Relaxed surfaces of Ba4SnRu3O12 (R-3m)

Miller indices refer to the conventional cell with roughly a = 5.8 Å, c = 28.8 Å. A slab's termination, or an adsorbate's site, needn't be the most stable one. Unless it was free, the lattice is the bulk crystal's, which may come from another functional.

A (01-12) slab (16 Ba, 48 O, 12 Ru and 4 Sn atoms), relaxed in r2SCAN with the first 28 atoms held:
80
Lattice="10.1805 0 0 -0.0065 11.5816 0 0 0 24.5585" pbc="T T F"
Ru 5.825 0.003 9.488
Ru 5.822 5.793 9.488
O 1.71 0.003 9.702
O 1.707 5.794 9.702
O 4.411 1.347 9.82
O 4.409 4.448 9.819
O 4.407 7.138 9.82
O 4.405 10.239 9.819
Ba 1.815 2.896 9.866
Ba 1.811 8.687 9.866
O 9.091 2.898 10.631
O 9.088 8.689 10.631
Ba 9.222 0.003 10.67
Ba 9.219 5.794 10.67
O 6.328 0.003 11.427
Ba 6.196 2.898 11.388
O 6.324 5.794 11.427
Ba 6.193 8.689 11.388
Ba 3.423 0.005 12.193
O 0.827 1.554 12.239
O 0.826 4.244 12.239
Ba 3.42 5.796 12.193
O 0.824 7.345 12.239
O 0.823 10.035 12.239
O 3.528 2.898 12.357
O 3.525 8.689 12.357
Ru 9.594 2.899 12.57
Ru 9.59 8.689 12.57
Ba 7.803 0.009 6.82
O 7.518 2.889 6.796
Ba 7.8 5.799 6.82
O 7.513 8.68 6.794
O 5.22 0.002 7.591
O 2.452 1.343 7.604
Ba 4.995 2.9 7.596
O 2.446 4.453 7.601
O 5.216 5.793 7.591
O 2.449 7.136 7.604
Ba 4.991 8.692 7.594
O 2.442 10.242 7.6
Ru 1.042 0.002 7.916
Ru 1.039 5.795 7.916
O 9.783 1.361 8.103
O 9.774 4.441 8.097
O 9.778 7.152 8.101
O 9.768 10.23 8.092
Sn 8.502 2.899 8.55
Sn 8.496 8.689 8.547
Ru 3.441 0.002 8.633
Ru 3.437 5.794 8.633
O 7.137 10.171 9.149
O 7.146 1.413 9.157
O 7.14 4.38 9.151
O 7.143 7.205 9.156
O 8.277 1.486 12.906
O 8.273 4.311 12.906
O 8.274 7.276 12.905
O 8.269 10.102 12.904
Ru 1.797 2.898 13.426
Ru 1.794 8.69 13.426
Sn 6.918 0.003 13.511
Sn 6.913 5.793 13.51
O 5.645 1.547 13.954
O 5.633 4.256 13.959
O 5.642 7.338 13.955
O 5.63 10.049 13.962
Ru 4.194 2.898 14.143
Ru 4.192 8.69 14.142
Ba 0.242 0 14.466
O 2.788 1.557 14.461
O 0.019 2.898 14.468
O 2.785 4.241 14.453
Ba 0.238 5.79 14.462
O 2.786 7.349 14.46
O 0.015 8.688 14.468
O 2.783 10.032 14.454
Ba 7.613 2.9 15.238
Ba 7.612 8.689 15.238
O 7.896 5.788 15.265
O 7.895 11.574 15.264

A (01-12) slab with H added as an adsorbate (16 Ba, 1 H, 48 O, 12 Ru and 4 Sn atoms, net moment 1 μB), relaxed in r2SCAN with the first 26 atoms held:
81
Lattice="10.1805 0 0 -0.0065 11.5816 0 0 0 24.5585" pbc="T T F"
Ba 7.803 0.009 6.82
O 7.518 2.889 6.796
Ba 7.8 5.799 6.82
O 7.513 8.68 6.794
O 5.22 0.002 7.591
O 2.452 1.343 7.604
Ba 4.995 2.9 7.596
O 2.446 4.453 7.601
O 5.216 5.793 7.591
O 2.449 7.136 7.604
Ba 4.991 8.692 7.594
O 2.442 10.242 7.6
Ru 1.042 0.002 7.916
Ru 1.039 5.795 7.916
O 9.783 1.361 8.103
O 9.774 4.441 8.097
O 9.778 7.152 8.101
O 9.768 10.23 8.092
Sn 8.502 2.899 8.55
Sn 8.496 8.689 8.547
Ru 3.441 0.002 8.633
Ru 3.437 5.794 8.633
O 7.137 10.171 9.149
O 7.146 1.413 9.157
O 7.14 4.38 9.151
O 7.143 7.205 9.156
Ru 5.81 0.005 9.53
Ru 5.806 5.794 9.532
O 1.724 0.003 9.702
O 1.722 5.793 9.702
Ba 1.737 8.681 9.736
O 4.406 1.372 9.799
Ba 1.752 2.899 9.767
O 4.403 4.423 9.804
O 4.403 7.167 9.802
O 4.398 10.218 9.808
O 9.242 2.884 10.47
O 9.23 8.699 10.47
Ba 9.172 0.018 10.608
Ba 9.175 5.766 10.623
Ba 6.232 2.906 11.375
Ba 6.208 8.693 11.376
O 6.13 0.02 11.546
O 6.123 5.792 11.539
O 0.883 1.535 12.231
O 0.88 4.238 12.207
Ba 3.449 5.796 12.202
O 0.815 7.317 12.165
O 0.818 10.052 12.152
Ba 3.426 11.569 12.175
O 3.532 2.862 12.337
O 3.522 8.696 12.306
Ru 9.584 8.686 12.429
Ru 9.609 2.898 12.464
O 8.221 7.304 12.738
O 8.252 1.478 12.774
O 8.207 4.303 12.793
O 8.235 10.099 12.79
Ru 1.782 8.689 13.337
Ru 1.804 2.897 13.389
Sn 6.905 0.025 13.496
Sn 6.939 5.82 13.486
O 5.703 1.641 14.031
O 5.657 7.37 13.993
O 5.609 10.084 14.016
Ru 4.274 2.978 14.123
O 5.654 4.335 14.12
Ru 4.186 8.702 14.1
O 10.163 8.678 14.338
Ba 0.161 11.541 14.312
O 0.024 2.884 14.391
O 2.815 4.253 14.429
Ba 0.317 5.79 14.391
O 2.774 7.359 14.401
O 2.745 10.031 14.39
O 2.791 1.422 14.492
O 7.927 0.001 15.215
Ba 7.698 2.946 15.187
O 7.988 5.861 15.194
Ba 7.636 8.693 15.185
H 2.715 1.473 15.447

A (01-12) slab with H added as an adsorbate (16 Ba, 1 H, 48 O, 12 Ru and 4 Sn atoms, net moment 1 μB), relaxed in r2SCAN with the first 26 atoms held:
81
Lattice="10.1805 0 0 -0.0065 11.5816 0 0 0 24.5585" pbc="T T F"
Ba 7.803 0.009 6.82
O 7.518 2.889 6.796
Ba 7.8 5.799 6.82
O 7.513 8.68 6.794
O 5.22 0.002 7.591
O 2.452 1.343 7.604
Ba 4.995 2.9 7.596
O 2.446 4.453 7.601
O 5.216 5.793 7.591
O 2.449 7.136 7.604
Ba 4.991 8.692 7.594
O 2.442 10.242 7.6
Ru 1.042 0.002 7.916
Ru 1.039 5.795 7.916
O 9.783 1.361 8.103
O 9.774 4.441 8.097
O 9.778 7.152 8.101
O 9.768 10.23 8.092
Sn 8.502 2.899 8.55
Sn 8.496 8.689 8.547
Ru 3.441 0.002 8.633
Ru 3.437 5.794 8.633
O 7.137 10.171 9.149
O 7.146 1.413 9.157
O 7.14 4.38 9.151
O 7.143 7.205 9.156
Ru 5.81 0.002 9.528
Ru 5.805 5.795 9.538
O 1.721 5.788 9.704
Ba 1.745 8.691 9.728
O 1.722 11.577 9.698
O 4.403 1.372 9.802
Ba 1.734 2.879 9.756
O 4.4 4.423 9.806
O 4.396 7.168 9.8
O 4.401 10.214 9.798
O 9.229 2.911 10.471
O 9.253 8.707 10.468
Ba 9.189 0.023 10.618
Ba 9.19 5.762 10.627
Ba 6.192 2.884 11.364
Ba 6.212 8.708 11.368
O 6.133 0.005 11.543
O 6.085 5.813 11.57
O 0.869 1.524 12.123
Ba 3.377 5.785 12.146
Ba 3.429 0.01 12.18
O 0.851 7.337 12.167
O 0.864 10.058 12.163
O 0.828 4.33 12.27
O 3.565 8.692 12.315
O 3.524 2.949 12.358
Ru 9.62 8.712 12.425
Ru 9.587 2.91 12.452
O 8.254 1.469 12.749
O 8.249 7.324 12.705
O 8.051 4.242 12.805
O 8.254 10.096 12.782
Ru 1.821 8.692 13.341
Ru 1.749 2.89 13.352
Sn 6.921 0.03 13.49
Sn 7.011 5.874 13.456
O 5.684 1.633 14.019
O 5.662 10.051 14.024
O 5.685 7.33 14.1
Ru 4.226 8.686 14.11
Ru 4.123 2.849 14.195
Ba 0.286 0.025 14.337
O 2.683 1.496 14.33
O 5.5 4.494 14.256
O 0.019 8.694 14.338
O 0 2.938 14.377
O 2.811 7.335 14.399
O 2.789 10.018 14.395
O 2.73 4.181 14.532
Ba 0.371 5.832 14.467
H 4.997 5.13 14.79
O 7.964 0.023 15.198
Ba 7.723 2.916 15.159
O 8.026 5.864 15.185
Ba 7.69 8.748 15.197

A (01-12) slab with H added as an adsorbate (16 Ba, 1 H, 48 O, 12 Ru and 4 Sn atoms, net moment 1 μB), relaxed in r2SCAN with the first 26 atoms held:
81
Lattice="10.1805 0 0 -0.0065 11.5816 0 0 0 24.5585" pbc="T T F"
Ba 7.803 0.009 6.82
O 7.518 2.889 6.796
Ba 7.8 5.799 6.82
O 7.513 8.68 6.794
O 5.22 0.002 7.591
O 2.452 1.343 7.604
Ba 4.995 2.9 7.596
O 2.446 4.453 7.601
O 5.216 5.793 7.591
O 2.449 7.136 7.604
Ba 4.991 8.692 7.594
O 2.442 10.242 7.6
Ru 1.042 0.002 7.916
Ru 1.039 5.795 7.916
O 9.783 1.361 8.103
O 9.774 4.441 8.097
O 9.778 7.152 8.101
O 9.768 10.23 8.092
Sn 8.502 2.899 8.55
Sn 8.496 8.689 8.547
Ru 3.441 0.002 8.633
Ru 3.437 5.794 8.633
O 7.137 10.171 9.149
O 7.146 1.413 9.157
O 7.14 4.38 9.151
O 7.143 7.205 9.156
Ru 5.808 0 9.532
Ru 5.807 5.792 9.535
O 1.725 0 9.699
O 1.721 5.791 9.702
Ba 1.751 8.693 9.734
O 4.402 1.369 9.802
Ba 1.733 2.888 9.751
O 4.402 4.421 9.799
O 4.399 7.163 9.801
O 4.398 10.211 9.796
O 9.23 2.927 10.47
O 9.258 8.706 10.468
Ba 9.184 0.023 10.625
Ba 9.194 5.769 10.616
Ba 6.205 2.88 11.365
Ba 6.216 8.701 11.371
O 6.117 11.569 11.548
O 6.103 5.81 11.564
O 0.889 1.567 12.144
Ba 3.4 5.76 12.142
Ba 3.441 0.005 12.207
O 0.895 4.266 12.226
O 0.85 7.315 12.163
O 0.87 10.052 12.175
O 3.57 8.674 12.315
O 3.607 2.956 12.375
Ru 9.629 8.697 12.427
Ru 9.595 2.898 12.451
O 8.211 1.458 12.75
O 8.253 7.315 12.713
O 8.085 4.239 12.791
O 8.269 10.084 12.78
Ru 1.827 8.667 13.338
Ru 1.792 2.874 13.37
Sn 6.938 0 13.492
Sn 7.02 5.852 13.456
O 5.677 10.019 14.015
O 5.663 1.586 14.066
O 5.69 7.3 14.111
Ru 4.234 8.655 14.108
Ru 4.122 2.769 14.235
O 5.512 4.442 14.215
O 0.027 8.667 14.336
Ba 0.312 0.003 14.369
O 2.671 1.436 14.416
O 0.001 2.87 14.36
Ba 0.383 5.775 14.437
O 2.813 7.303 14.385
O 2.802 9.985 14.4
O 2.745 4.12 14.589
H 5.018 5.065 14.77
O 7.974 -0.001 15.205
Ba 7.736 2.885 15.158
O 8.041 5.812 15.179
Ba 7.701 8.719 15.201

A (01-12) slab with H added as an adsorbate (16 Ba, 1 H, 48 O, 12 Ru and 4 Sn atoms, net moment 1 μB), relaxed in r2SCAN with the first 26 atoms held:
81
Lattice="10.1805 0 0 -0.0065 11.5816 0 0 0 24.5585" pbc="T T F"
Ba 7.803 0.009 6.82
O 7.518 2.889 6.796
Ba 7.8 5.799 6.82
O 7.513 8.68 6.794
O 5.22 0.002 7.591
O 2.452 1.343 7.604
Ba 4.995 2.9 7.596
O 2.446 4.453 7.601
O 5.216 5.793 7.591
O 2.449 7.136 7.604
Ba 4.991 8.692 7.594
O 2.442 10.242 7.6
Ru 1.042 0.002 7.916
Ru 1.039 5.795 7.916
O 9.783 1.361 8.103
O 9.774 4.441 8.097
O 9.778 7.152 8.101
O 9.768 10.23 8.092
Sn 8.502 2.899 8.55
Sn 8.496 8.689 8.547
Ru 3.441 0.002 8.633
Ru 3.437 5.794 8.633
O 7.137 10.171 9.149
O 7.146 1.413 9.157
O 7.14 4.38 9.151
O 7.143 7.205 9.156
Ru 5.806 0.002 9.519
Ru 5.808 5.796 9.519
O 1.724 0.007 9.702
Ba 1.745 2.905 9.737
O 1.722 5.789 9.7
O 4.404 1.379 9.795
O 4.407 4.426 9.802
O 4.408 7.164 9.805
Ba 1.732 8.681 9.765
O 4.403 10.214 9.798
O 9.201 2.86 10.505
O 9.209 8.695 10.478
Ba 9.193 5.818 10.619
Ba 9.171 11.551 10.649
Ba 6.219 2.911 11.363
Ba 6.234 8.688 11.384
O 6.114 0.023 11.545
O 6.167 5.785 11.507
Ba 3.403 0.007 12.157
O 0.848 1.539 12.189
O 0.813 4.257 12.16
Ba 3.495 5.862 12.241
O 0.91 7.323 12.174
O 0.831 10.134 12.202
O 3.553 2.912 12.316
O 3.562 8.744 12.327
Ru 9.602 2.893 12.458
Ru 9.632 8.714 12.467
O 8.223 4.276 12.778
O 8.282 7.269 12.764
O 8.273 1.459 12.924
O 8.214 10.16 12.949
Ru 1.81 2.918 13.343
Ru 1.805 8.727 13.342
Sn 6.924 5.819 13.443
Sn 6.871 0.025 13.459
O 5.687 7.38 13.902
O 5.635 4.29 13.991
O 5.699 1.581 14.118
Ru 4.212 2.913 14.112
Ru 4.21 8.758 14.143
O 5.666 10.119 14.2
O 2.788 1.58 14.412
O 0.026 2.922 14.36
O 2.778 4.26 14.381
Ba 0.339 5.844 14.351
O 2.812 7.407 14.426
O 0.047 8.717 14.388
O 2.724 10.087 14.392
Ba 0.356 11.577 14.378
Ba 7.692 8.573 15.121
Ba 7.681 3.079 15.173
O 7.956 5.794 15.174
O 7.839 0.071 15.413
H 7.091 0.022 16.019

A (01-12) slab (16 Ba, 48 O, 12 Ru and 4 Sn atoms), relaxed in r2SCAN with the first 26 atoms held:
80
Lattice="10.1805 0 0 -0.0065 11.5816 0 0 0 24.5585" pbc="T T F"
Ba 7.803 0.009 6.82
O 7.518 2.889 6.796
Ba 7.8 5.799 6.82
O 7.513 8.68 6.794
O 5.22 0.002 7.591
O 2.452 1.343 7.604
Ba 4.995 2.9 7.596
O 2.446 4.453 7.601
O 5.216 5.793 7.591
O 2.449 7.136 7.604
Ba 4.991 8.692 7.594
O 2.442 10.242 7.6
Ru 1.042 0.002 7.916
Ru 1.039 5.795 7.916
O 9.783 1.361 8.103
O 9.774 4.441 8.097
O 9.778 7.152 8.101
O 9.768 10.23 8.092
Sn 8.502 2.899 8.55
Sn 8.496 8.689 8.547
Ru 3.441 0.002 8.633
Ru 3.437 5.794 8.633
O 7.137 10.171 9.149
O 7.146 1.413 9.157
O 7.14 4.38 9.151
O 7.143 7.205 9.156
Ru 5.81 0.002 9.529
Ru 5.807 5.793 9.53
O 1.725 0.003 9.7
O 1.722 5.794 9.701
O 4.405 1.37 9.804
Ba 1.754 2.899 9.751
O 4.402 4.425 9.803
O 4.402 7.162 9.804
Ba 1.75 8.688 9.751
O 4.399 10.215 9.803
O 9.233 2.9 10.477
O 9.229 8.691 10.476
Ba 9.177 0.004 10.615
Ba 9.174 5.795 10.616
Ba 6.211 2.899 11.382
Ba 6.209 8.688 11.382
O 6.142 0.002 11.535
O 6.14 5.793 11.533
Ba 3.465 0.007 12.229
O 0.822 1.534 12.174
O 0.817 4.269 12.176
Ba 3.464 5.799 12.234
O 0.82 7.326 12.175
O 0.815 10.06 12.175
O 3.525 2.903 12.316
O 3.522 8.694 12.316
Ru 9.587 2.9 12.442
Ru 9.584 8.691 12.441
O 8.232 1.499 12.772
O 8.226 4.296 12.772
O 8.23 7.289 12.772
O 8.224 10.087 12.773
Ru 1.783 2.902 13.346
Ru 1.781 8.693 13.346
Sn 6.913 0.005 13.49
Sn 6.912 5.795 13.491
O 5.637 1.548 14.001
O 5.635 4.254 14.006
O 5.638 7.339 14
O 5.629 10.045 14.006
Ru 4.184 2.901 14.111
Ru 4.181 8.692 14.112
O 10.167 2.898 14.349
O 10.165 8.689 14.349
Ba 0.281 0.005 14.389
O 2.761 1.564 14.405
O 2.757 4.24 14.403
Ba 0.28 5.795 14.389
O 2.76 7.356 14.41
O 2.753 10.032 14.4
O 7.956 0.003 15.193
Ba 7.641 2.902 15.183
O 7.956 5.793 15.195
Ba 7.639 8.691 15.182
